Relaxed surfaces of Sr2HfO4 (Pbam)

Miller indices refer to the conventional cell with roughly a = 6.0 Å, b = 10.2 Å, c = 3.4 Å. A slab's termination, or an adsorbate's site, needn't be the most stable one. Unless it was free, the lattice is the bulk crystal's, which may come from another functional.

A (111) slab (8 Hf, 32 O and 16 Sr atoms), relaxed in r2SCAN:
56
Lattice="6.914 0 0 1.6255 10.6597 0 0 0 25.7351" pbc="T T F"
O 1.157 2.683 7.771
Sr 2.202 7.941 7.88
Sr 5.712 2.184 8.162
O 6.775 7.566 8.276
O 8.147 10.007 8.405
O 3.998 3.757 8.608
O 3.91 0.569 8.665
Hf 2.039 3.979 8.929
Hf 6.282 9.419 8.945
Sr 5.043 5.925 8.954
Sr 1.545 0.594 9.15
O 2.477 5.992 9.208
O 4.222 8.666 9.322
O 6.956 4.516 9.778
O 6.454 1.677 10.492
O 2.152 3.074 10.727
Sr 7.612 6.817 10.771
O 6.464 9.217 10.911
Sr 4.069 1.595 11.049
O 5.168 6.675 11.322
Hf 4.416 8.597 11.445
Hf 7.063 3.373 11.485
O 3.826 10.562 11.521
Sr 3.335 5.149 11.871
O 2.561 7.92 12.124
Sr 8.321 10.4 12.057
O 5.183 3.577 12.406
O 0.922 5.039 12.468
O 4.779 0.782 13.267
O 0.517 2.244 13.329
O 4.765 8.56 13.611
Sr 5.919 6.081 13.678
Sr 2.365 0.672 13.864
O 3.5 5.919 14.214
Hf 5.552 2.448 14.251
Hf 2.91 7.884 14.29
O 2.158 9.806 14.413
Sr 1.632 4.226 14.686
O 7.776 7.263 14.825
O 3.548 2.747 15.008
Sr 6.628 9.664 14.965
O 6.161 4.144 15.243
O 5.659 1.305 15.957
O 3.104 7.815 16.413
O 4.849 10.489 16.527
Sr 4.156 5.227 16.585
Hf 3.661 1.842 16.806
Hf 7.958 7.062 16.79
Sr 2.282 10.555 16.781
O 1.703 2.064 17.127
O 1.79 5.252 17.071
O 6.093 6.473 17.33
O 7.465 8.914 17.459
Sr 6.903 3.637 17.573
Sr 5.124 8.54 17.855
O 4.543 3.138 17.964

A (101) slab (8 Hf, 32 O and 16 Sr atoms), relaxed in r2SCAN:
56
Lattice="6.914 0 0 0 10.2485 0 0 0 27.3456" pbc="T T F"
O 1.163 3.467 8.123
Sr 4.895 6.718 8.355
Sr 5.745 3.02 8.627
O 2.511 7.01 8.625
O 3.989 4.65 8.805
Hf 2.002 5.052 8.91
O 3.944 1.646 9.536
O 0.021 5.833 9.48
O 6.566 0.395 9.594
Sr 0.785 8.385 9.752
Sr 1.582 1.776 9.976
O 5.15 8.273 10.167
Hf 4.728 0.024 10.32
O 2.11 4.741 10.896
O 2.671 9.656 10.94
O 6.451 3.32 10.985
Sr 3.32 7.072 11.348
Sr 4.057 3.401 11.501
Hf 0.129 5.235 11.478
O 0.897 7.125 11.911
O 4.895 0.412 12.261
O 5.17 5.7 12.331
O 2.222 1.886 12.432
Sr 5.98 8.392 12.877
Sr 6.713 1.901 13.014
Hf 2.813 10.23 12.958
O 3.558 8.366 13.439
O 0.482 4.683 13.571
O 0.949 9.808 13.775
O 4.787 3.242 13.906
Sr 1.631 7.025 14.332
Hf 5.532 5.105 14.387
Sr 2.365 3.267 14.469
O 6.123 7.01 14.913
O 3.174 0.576 15.015
O 3.45 5.536 15.085
O 0.533 2.001 15.435
Sr 4.288 8.526 15.845
Hf 1.302 0.11 15.867
Sr 5.025 1.948 15.998
O 5.673 4.532 16.405
O 1.894 8.444 16.361
O 6.234 9.865 16.449
Hf 3.617 5.148 17.026
O 3.195 3.149 17.178
Sr 6.762 6.901 17.37
Sr 0.646 3.26 17.593
O 1.779 5.519 17.751
O 4.401 6.77 17.81
O 1.41 0.709 17.866
Hf 6.343 10.176 18.436
O 4.356 9.775 18.541
O 5.834 1.885 18.72
Sr 2.6 8.144 18.719
Sr 3.45 1.594 18.99
O 0.268 8.591 19.223

A (011) slab (8 Hf, 32 O and 16 Sr atoms), relaxed in r2SCAN:
56
Lattice="6.0469 0 0 0 10.7829 0 0 0 27.7314" pbc="T T F"
O 0.703 7.635 7.627
Sr 0.473 2.264 7.693
O 5.502 0.186 8.508
O 4.648 3.413 8.464
O 1.684 4.383 8.577
Sr 5.667 5.596 8.741
Hf 0.023 9.094 8.705
O 2.146 1.629 9.239
Sr 2.519 6.907 9.197
Hf 3.073 3.416 9.682
O 4.636 8.247 9.729
O 1.349 9.131 10.146
Sr 3.438 10.643 10.241
O 3.796 5.232 10.431
O 0.751 6.442 10.838
Sr 0.403 1.142 10.876
O 4.294 2.322 11.321
O 1.698 3.281 11.669
Hf 6.027 8.134 11.71
Sr 5.617 4.55 11.994
O 5.228 9.994 11.993
O 2.199 0.476 12.418
Sr 2.598 5.891 12.486
Hf 2.986 2.324 12.908
O 4.715 7.222 12.958
O 1.267 8.134 13.257
Sr 3.403 9.437 13.607
O 3.802 4.061 13.653
O 0.779 5.339 14.078
Sr 0.38 10.745 14.124
O 4.291 1.265 14.475
O 1.692 2.177 14.773
Hf 6.009 7.076 14.824
Sr 5.621 3.508 15.245
O 5.223 8.923 15.313
Sr 2.593 4.85 15.738
O 2.204 10.189 15.739
Hf 3.003 1.266 16.021
O 4.721 6.118 16.063
O 1.27 7.078 16.41
O 3.774 2.957 16.893
Sr 3.427 8.258 16.855
O 0.772 4.168 17.3
Sr 0.414 9.54 17.49
O 4.372 0.268 17.586
O 1.613 1.153 18.003
Hf 0.049 5.983 18.05
Sr 5.543 2.493 18.534
O 5.169 7.771 18.492
Hf 3.046 0.305 19.027
Sr 2.644 3.803 18.99
O 4.708 5.017 19.155
O 2.478 9.213 19.223
O 1.625 5.987 19.268
Sr 3.497 7.136 20.038
O 3.726 1.765 20.105

A (001) slab (8 Hf, 32 O and 16 Sr atoms), relaxed in r2SCAN:
56
Lattice="6.0469 0 0 0 10.2485 0 0 0 28.8098" pbc="T T F"
O 2.387 3.349 7.62
O 3.66 6.899 7.62
Hf 3.023 5.124 8.151
Sr 3.447 1.734 9.215
Sr 2.599 8.515 9.215
Sr 0.527 3.188 9.262
Sr 5.52 7.061 9.262
O 4.421 4.649 9.443
O 1.626 5.6 9.443
O 1.438 0.542 9.574
O 4.609 9.706 9.574
Hf 0 0 10.875
O 5.251 1.925 10.936
O 0.796 8.324 10.936
O 2.255 3.25 10.975
O 3.792 6.999 10.975
Hf 3.023 5.124 11.287
O 1.296 0.482 12.747
Sr 3.427 1.81 12.666
Sr 0.398 3.251 12.707
O 4.329 4.653 12.749
O 1.718 5.596 12.749
Sr 5.649 6.998 12.707
Sr 2.62 8.438 12.666
O 4.751 9.766 12.747
Hf 0 0 14.256
O 5.248 1.898 14.404
O 2.225 3.226 14.406
O 3.822 7.022 14.406
O 0.799 8.35 14.404
Hf 3.023 5.124 14.553
O 1.306 0.472 16.061
Sr 3.422 1.874 16.102
Sr 0.403 3.314 16.144
O 4.319 4.642 16.062
O 1.728 5.607 16.062
Sr 5.644 6.935 16.144
Sr 2.625 8.375 16.102
O 4.741 9.777 16.061
Hf 0 0 17.523
O 5.278 1.874 17.835
O 0.769 8.374 17.835
O 2.228 3.2 17.874
Hf 3.023 5.124 17.934
O 3.819 7.049 17.874
O 4.461 4.582 19.236
O 1.586 5.667 19.236
O 1.397 0.475 19.367
O 4.65 9.773 19.367
Sr 3.55 1.937 19.548
Sr 2.497 8.312 19.548
Sr 0.424 3.391 19.595
Sr 5.623 6.858 19.595
Hf 0 0 20.659
O 5.41 1.775 21.19
O 0.637 8.474 21.19
